Relaxed surfaces of BaSrPb6 (R3m)

Miller indices refer to the conventional cell with roughly a = 7.2 Å, c = 17.8 Å. A slab's termination, or an adsorbate's site, needn't be the most stable one. Unless it was free, the lattice is the bulk crystal's, which may come from another functional.

A (01-12) slab (3 Ba, 18 Pb and 3 Sr atoms), relaxed in r2SCAN with the first 8 atoms held:
24
Lattice="7.1615 0 0 0 7.286 0 0 0 28.5963" pbc="T T F"
Sr 6.918 0 13.014
Ba 3.327 3.643 13.007
Pb 3.361 0 13.314
Pb 6.941 3.643 13.318
Pb 1.71 1.623 15.59
Pb 5.292 2.022 15.589
Pb 5.292 5.263 15.589
Pb 1.71 5.663 15.59
Ba 6.994 0 7.705
Sr 3.41 3.643 8.136
Pb 3.449 0 8.32
Pb 7.011 3.643 8.307
Pb 1.673 1.664 10.455
Pb 5.357 1.885 10.457
Pb 5.357 5.401 10.457
Pb 1.673 5.622 10.455
Ba 6.791 0 18.137
Sr 3.204 3.643 18.053
Pb 3.268 0 18.703
Pb 6.834 3.643 18.795
Pb 1.528 1.706 20.872
Pb 4.9 1.978 20.889
Pb 4.9 5.308 20.889
Pb 1.528 5.58 20.872
